Relaxed structures: P63/mmc Mg(0001) on P4/mmm BaNb4O6(001)

12 cells of Mg(0001) on 6 of BaNb4O6(001), with [11-20] along [120]; the film is strained by +4.6% and −2.3% in the plane and −0.6% along its normal. The learned potential PET-MAD placed the film on the substrate, for up to three pairs of terminations. DFT then relaxed up to 6 Å on each side of the interface, with the rest of the substrate held and the rest of the film rigid, and the same atoms of each slab alone.

The interface (Ba12Mg60Nb48O72), relaxed in r2SCAN+rVV10:
192
Lattice="4.1809 8.3617 0 -8.3617 8.3617 0 0 0 40.32" pbc="T T F"
O -2.095 6.27 6.76
O 2.086 6.27 6.76
O -6.276 10.451 6.76
O -2.095 10.451 6.76
O 2.086 10.451 6.76
O -2.095 14.632 6.76
Ba -4.179 4.182 6.868
Ba 0.002 4.182 6.868
Ba -8.36 8.363 6.868
Ba -4.179 8.363 6.868
Ba 0.002 8.363 6.868
Ba -4.179 12.544 6.868
O 0 2.092 8.707
O -2.092 4.18 8.707
O 2.088 4.18 8.707
O -4.181 6.273 8.707
O 0 6.273 8.707
O -6.273 8.361 8.707
O -2.092 8.361 8.707
O 2.088 8.361 8.707
O -4.181 10.454 8.707
O 0 10.454 8.707
O -2.092 12.542 8.707
O -4.181 14.635 8.707
Nb -2.09 2.091 8.8
Nb -6.271 6.272 8.8
Nb -2.09 6.272 8.8
Nb 2.091 6.272 8.8
Nb -6.271 10.453 8.8
Nb -2.09 10.453 8.8
Nb -0.002 2.088 10.839
Nb -2.089 4.183 10.839
O 0 4.178 10.814
Nb 2.092 4.183 10.839
Nb -4.183 6.269 10.839
Nb -0.002 6.269 10.839
Nb -6.269 8.364 10.839
O -4.181 8.359 10.814
Nb -2.089 8.364 10.839
O 0 8.359 10.814
Nb 2.092 8.364 10.839
O 4.18 8.359 10.814
Nb -4.183 10.45 10.839
Nb -0.002 10.45 10.839
O -4.181 12.54 10.814
Nb -2.089 12.545 10.839
O -0.001 12.54 10.814
Nb -4.183 14.631 10.839
Nb -2.09 2.09 12.854
O 0 2.09 12.946
O -2.09 4.181 12.946
O 2.09 4.181 12.946
Nb -6.271 6.271 12.854
O -4.181 6.271 12.946
Nb -2.09 6.271 12.854
O 0 6.271 12.946
Nb 2.09 6.271 12.854
O -6.271 8.362 12.946
O -2.09 8.362 12.946
O 2.09 8.362 12.946
Nb -6.271 10.452 12.854
O -4.181 10.452 12.946
Nb -2.09 10.452 12.854
O 0 10.452 12.946
O -2.09 12.543 12.946
O -4.181 14.633 12.946
Ba 0 0 14.932
O -2.09 2.09 14.932
Ba -4.181 4.181 14.932
Ba 0 4.181 14.932
O -6.271 6.271 14.932
O -2.09 6.271 14.932
O 2.09 6.271 14.932
Ba -4.181 8.362 14.932
Ba 0 8.362 14.932
O -6.271 10.452 14.932
O -2.09 10.452 14.932
Ba -4.181 12.543 14.932
O 0 2.072 16.927
O -2.082 4.182 16.931
O 2.082 4.181 16.93
O -4.177 6.275 16.931
O -0.001 6.281 16.933
O -6.279 8.361 16.929
O -2.095 8.361 16.946
O 2.103 8.363 16.935
O -4.182 10.45 16.932
O 0.002 10.446 16.933
O -2.091 12.54 16.892
O -4.183 14.647 16.92
Nb -2.088 2.089 17.02
Nb -6.269 6.273 17.012
Nb -2.089 6.275 17.018
Nb 2.088 6.277 17.019
Nb -6.274 10.448 17.018
Nb -2.09 10.445 17.012
Nb 0.005 2.119 19.015
O -4.174 4.179 19.012
Nb -2.087 4.177 19.034
O -0.001 4.186 19.04
Nb 2.084 4.184 19.027
Nb -4.18 6.261 19.029
Nb -0.003 6.279 19.035
Nb -6.234 8.359 19.017
Nb 2.06 8.361 19.021
Nb -4.192 10.453 19.032
Nb 0.005 10.457 19.035
O -4.187 12.538 19.023
Nb -2.086 12.541 18.985
Nb -4.181 14.595 19
O -4.178 8.359 19.058
Nb -2.094 8.367 19.056
O -0.004 8.368 19.057
O -4.176 16.714 19.198
Nb -2.103 10.473 21.026
Nb -2.026 14.516 21.027
O 0.014 1.976 21.149
Nb -2.128 2.148 21.076
O -2.022 4.197 21.143
O 2.033 4.188 21.141
Nb 2.021 6.242 21.071
Nb -2.102 6.292 21.071
Nb -6.218 10.499 21.077
O -2.102 12.518 21.072
O -4.172 6.189 21.165
O -0.02 6.339 21.152
O -6.312 8.332 21.161
O -2.149 8.382 21.17
O 2.188 8.368 21.173
O -4.174 10.527 21.163
O -0.013 10.495 21.161
O -4.173 14.671 21.159
Mg -4.146 16.68 21.38
Mg -0.174 10.84 23.237
Mg -1.787 4.136 23.259
Mg 1.807 4.315 23.28
Mg -4.266 5.766 23.296
Mg -0.111 6.534 23.283
Mg -5.952 8.292 23.329
Mg -2.419 8.457 23.277
Mg -4.081 10.983 23.277
Mg -3.999 14.241 23.281
Mg 2.05 8.447 23.395
Mg 0.143 1.966 23.459
Mg -2.075 12.576 25.562
Mg 0.019 4.207 25.801
Mg -1.816 6.798 25.849
Mg -0.329 9.468 25.835
Mg -3.808 15.681 25.833
Mg -3.29 4.067 25.891
Mg 1.475 6.893 25.911
Mg -3.397 9.741 25.944
Mg -6.473 9.965 25.894
Mg -5.042 12.673 25.882
Mg -1.451 1.488 25.988
Mg -4.898 7.039 25.962
Mg 0.258 2.402 28.433
Mg -4.619 5.189 28.433
Mg -1.484 5.189 28.433
Mg 1.652 5.189 28.433
Mg -6.361 7.976 28.433
Mg -3.226 7.977 28.433
Mg -0.09 7.976 28.433
Mg 3.046 7.976 28.433
Mg -4.968 10.764 28.433
Mg -1.832 10.764 28.433
Mg 1.304 10.764 28.433
Mg -3.574 13.551 28.433
Mg -1.349 1.419 31.011
Mg -3.091 4.206 31.011
Mg 0.045 4.206 31.011
Mg -4.833 6.993 31.011
Mg -1.697 6.993 31.011
Mg 1.438 6.993 31.011
Mg -6.575 9.781 31.011
Mg -3.439 9.781 31.011
Mg -0.304 9.781 31.011
Mg -5.181 12.568 31.011
Mg -2.046 12.568 31.011
Mg -3.788 15.355 31.011
Mg 0.26 2.404 33.609
Mg -4.618 5.191 33.609
Mg -1.482 5.191 33.609
Mg 1.653 5.191 33.609
Mg -6.36 7.979 33.609
Mg -3.224 7.979 33.609
Mg -0.089 7.979 33.609
Mg 3.047 7.979 33.609
Mg -4.966 10.766 33.609
Mg -1.831 10.766 33.609
Mg 1.305 10.766 33.609
Mg -3.573 13.553 33.609

The strained slab of P63/mmc Mg(0001) alone (Mg60), relaxed in r2SCAN+rVV10:
60
Lattice="4.1809 8.3617 0 -8.3617 8.3617 0 0 0 24" pbc="T T F"
Mg 0.283 2.382 6.897
Mg -4.596 5.173 6.894
Mg -1.461 5.172 6.893
Mg 1.674 5.171 6.893
Mg -6.338 7.96 6.896
Mg -3.201 7.96 6.896
Mg -0.066 7.957 6.894
Mg 3.068 7.957 6.891
Mg -4.945 10.747 6.894
Mg -1.81 10.749 6.893
Mg 1.327 10.746 6.894
Mg -3.551 13.534 6.893
Mg -1.348 1.391 9.452
Mg -3.091 4.179 9.453
Mg 0.045 4.179 9.453
Mg -4.832 6.966 9.454
Mg -1.696 6.966 9.454
Mg 1.44 6.966 9.453
Mg -6.573 9.757 9.454
Mg -3.438 9.755 9.453
Mg -0.304 9.753 9.452
Mg -5.18 12.543 9.453
Mg -2.045 12.542 9.453
Mg -3.786 15.331 9.452
Mg 0.282 2.385 12.002
Mg -4.595 5.173 12.002
Mg -1.46 5.173 12.002
Mg 1.676 5.173 12.002
Mg -6.337 7.96 12.002
Mg -3.202 7.96 12.002
Mg -0.066 7.96 12.002
Mg 3.07 7.96 12.002
Mg -4.944 10.747 12.002
Mg -1.808 10.747 12.002
Mg 1.328 10.747 12.002
Mg -3.55 13.534 12.002
Mg -1.325 1.402 14.58
Mg -3.067 4.19 14.58
Mg 0.069 4.189 14.58
Mg -4.809 6.977 14.58
Mg -1.673 6.977 14.58
Mg 1.462 6.977 14.58
Mg -6.551 9.764 14.58
Mg -3.415 9.764 14.58
Mg -0.279 9.764 14.58
Mg -5.157 12.551 14.58
Mg -2.021 12.551 14.58
Mg -3.763 15.338 14.58
Mg 0.284 2.387 17.178
Mg -4.594 5.175 17.178
Mg -1.458 5.175 17.178
Mg 1.677 5.175 17.178
Mg -6.336 7.962 17.178
Mg -3.2 7.962 17.178
Mg -0.065 7.962 17.178
Mg 3.071 7.962 17.178
Mg -4.942 10.749 17.178
Mg -1.807 10.749 17.178
Mg 1.329 10.749 17.178
Mg -3.549 13.536 17.178

The interface (Ba12Mg60Nb48O72), relaxed in r2SCAN+rVV10:
192
Lattice="4.1809 8.3617 0 -8.3617 8.3617 0 0 0 43.2" pbc="T T F"
O 0 2.088 7.473
O -2.092 4.181 7.47
O 2.089 4.181 7.47
O -4.181 6.269 7.473
O 0 6.269 7.473
O -6.273 8.362 7.47
O -2.092 8.362 7.47
O 2.089 8.362 7.47
O -4.181 10.45 7.473
O 0 10.45 7.473
O -2.092 12.543 7.47
O -4.181 14.631 7.473
Nb -2.084 2.096 7.592
Nb -6.265 6.277 7.592
Nb -2.084 6.277 7.592
Nb 2.097 6.277 7.592
Nb -6.265 10.458 7.592
Nb -2.084 10.458 7.592
Nb 0.002 2.088 9.526
Nb -2.087 4.172 9.527
Nb -4.179 6.269 9.526
Nb 0.002 6.269 9.526
Nb -6.268 8.353 9.527
Nb -2.087 8.353 9.527
Nb 2.094 8.353 9.527
Nb 0.002 10.45 9.526
Nb -4.179 10.45 9.526
Nb -6.268 12.534 9.527
Nb -2.087 12.534 9.527
Nb -4.179 14.631 9.526
O -4.178 4.178 9.632
O 0.003 4.178 9.632
O -8.359 8.359 9.632
O -4.178 8.359 9.632
O 0.003 8.359 9.632
O -4.178 12.54 9.632
Nb -2.089 2.09 11.613
Nb -6.27 6.271 11.613
Nb -2.089 6.271 11.613
Nb 2.092 6.271 11.613
Nb -6.27 10.452 11.613
Nb -2.089 10.452 11.613
O 0 2.087 11.684
O -2.089 4.18 11.685
O 2.091 4.18 11.685
O -4.181 6.268 11.684
O 0 6.268 11.684
O -6.27 8.361 11.685
O -2.089 8.361 11.685
O 2.091 8.361 11.685
O -4.181 10.448 11.684
O 0 10.448 11.684
O -2.089 12.542 11.685
O -4.181 14.629 11.684
Ba 0 0 13.661
O -2.09 2.09 13.661
Ba -4.181 4.181 13.661
Ba 0 4.181 13.661
O -6.271 6.271 13.661
O -2.09 6.271 13.661
O 2.09 6.271 13.661
Ba -4.181 8.362 13.661
Ba 0 8.362 13.661
O -6.271 10.452 13.661
O -2.09 10.452 13.661
Ba -4.181 12.543 13.661
O 0 2.09 15.647
O -2.09 4.181 15.647
O 2.09 4.181 15.647
O -4.181 6.271 15.647
O 0 6.271 15.647
O -6.271 8.362 15.647
O -2.09 8.362 15.647
O 2.09 8.362 15.647
O -4.181 10.452 15.647
O 0 10.452 15.647
O -2.09 12.543 15.647
O -4.181 14.633 15.647
Nb -2.09 2.09 15.739
Nb -6.271 6.271 15.739
Nb -2.09 6.271 15.739
Nb 2.09 6.271 15.739
Nb -6.271 10.452 15.739
Nb -2.09 10.452 15.739
Nb 0 2.089 17.746
Nb -2.09 4.181 17.747
Nb -4.182 6.27 17.75
Nb -0.004 6.272 17.745
Nb -6.27 8.36 17.748
Nb 2.09 8.366 17.748
Nb -6.27 12.537 17.746
Nb -4.176 14.631 17.746
O 0 -0.001 17.756
O 0.001 4.18 17.755
O -4.179 8.362 17.766
Nb -2.09 8.373 17.769
O -0.001 8.363 17.764
Nb -4.169 10.451 17.771
Nb -0.011 10.452 17.771
O -4.178 12.54 17.764
Nb -2.09 12.53 17.772
O -0.001 12.541 17.765
Nb -2.088 2.088 19.819
Nb -2.086 6.269 19.813
Nb 2.093 6.268 19.801
Nb -2.087 10.449 19.845
Nb -6.272 10.455 19.816
Nb -2.096 14.631 19.822
O 0.001 2.09 19.865
O -2.087 4.175 19.86
O 2.088 4.18 19.865
O -4.181 6.269 19.869
O 0.003 6.267 19.863
O -6.277 8.366 19.86
O -2.088 8.36 19.897
O 2.095 8.359 19.869
O -0.001 10.449 19.896
O -4.176 10.453 19.9
O -2.091 12.539 19.908
O -4.182 14.633 19.866
O -2.078 2.096 21.786
Ba -4.103 4.216 21.825
Ba -0.01 4.177 21.84
O -2.079 6.208 21.777
O -6.277 6.345 21.784
O 2.094 6.251 21.773
Ba -4.254 8.326 21.812
Ba 0.052 8.297 21.802
Ba -8.349 8.383 21.831
O -6.282 10.454 21.782
Ba -4.262 12.598 21.833
O -2.064 10.413 22.005
Mg -2.046 10.393 24.017
Mg 1.128 10.245 25.272
Mg 0.14 1.877 25.449
Mg -6.449 7.435 25.386
Mg 2.941 7.429 25.441
Mg -5.045 10.245 25.352
Mg -1.612 4.661 25.478
Mg 1.543 4.661 25.482
Mg -0.185 7.422 25.492
Mg -3.273 7.512 25.452
Mg -3.664 13.009 25.517
Mg -0.573 12.959 25.504
Mg -0.485 9.278 27.936
Mg -3.204 3.648 28.003
Mg -0.08 3.673 28.014
Mg -4.968 6.451 27.979
Mg -1.829 6.461 28.007
Mg 1.315 6.459 28.016
Mg -6.705 9.237 27.968
Mg -3.588 9.252 28.002
Mg 2.66 9.261 27.96
Mg -5.305 12.01 28.004
Mg -2.172 11.991 28.003
Mg -3.911 14.823 28.002
Mg 0.141 1.869 30.543
Mg -1.601 4.656 30.543
Mg 1.534 4.656 30.543
Mg -6.479 7.443 30.543
Mg -3.344 7.443 30.543
Mg -0.208 7.443 30.543
Mg 2.928 7.443 30.543
Mg -5.085 10.23 30.543
Mg -1.95 10.23 30.543
Mg 1.186 10.23 30.543
Mg -3.692 13.018 30.543
Mg -0.556 13.018 30.543
Mg -3.209 3.673 33.122
Mg -0.073 3.673 33.122
Mg -4.951 6.46 33.122
Mg -1.815 6.46 33.122
Mg 1.321 6.46 33.122
Mg -6.693 9.247 33.122
Mg -3.557 9.247 33.122
Mg -0.421 9.247 33.122
Mg 2.714 9.247 33.122
Mg -5.299 12.035 33.122
Mg -2.163 12.035 33.122
Mg -3.905 14.822 33.122
Mg 0.142 1.871 35.719
Mg -1.6 4.658 35.719
Mg 1.535 4.658 35.719
Mg -6.478 7.445 35.719
Mg -3.342 7.445 35.719
Mg -0.207 7.445 35.719
Mg 2.929 7.445 35.719
Mg -5.084 10.232 35.719
Mg -1.949 10.232 35.719
Mg 1.187 10.232 35.719
Mg -3.691 13.02 35.719
Mg -0.555 13.02 35.719
